Relaxed point defects in NaTaS2 (P63/mmc)

Each is one defect in a periodic cell, named by the atoms that it adds and removes. Nearby atoms may have rearranged, and its site needn't be the most stable one. Unless it was free, the lattice is the bulk crystal's, which may come from another functional.

One interstitial He atom (HeNa6S12Ta6), relaxed in r2SCAN with the lattice free:
25
Lattice="-5.0991 -2.944 0 5.0991 -2.944 0 0 0 14.3135" pbc="T T T"
Na 0 -5.887 0.095
Na -1.699 -2.945 0.095
Na 1.699 -2.945 0.095
S 0 -3.925 2.085
S -1.7 -0.981 2.091
S 1.7 -0.981 2.091
Ta -1.701 -2.943 3.64
Ta 1.701 -2.943 3.64
Ta 0 -0.001 3.64
S 0 -3.925 5.167
S -1.7 -0.981 5.202
S 1.7 -0.981 5.202
Na -1.762 -2.908 7.237
Na 1.762 -2.908 7.237
Na 0 -0.072 7.237
He 0 -3.925 7.789
S -3.366 -1.982 9.323
S 3.366 -1.982 9.323
S 0 -1.925 9.323
Ta 0 -5.877 10.868
Ta -1.69 -2.949 10.868
Ta 1.69 -2.949 10.868
S -3.393 -1.966 12.42
S 0 -1.956 12.42
S 3.393 -1.966 12.42
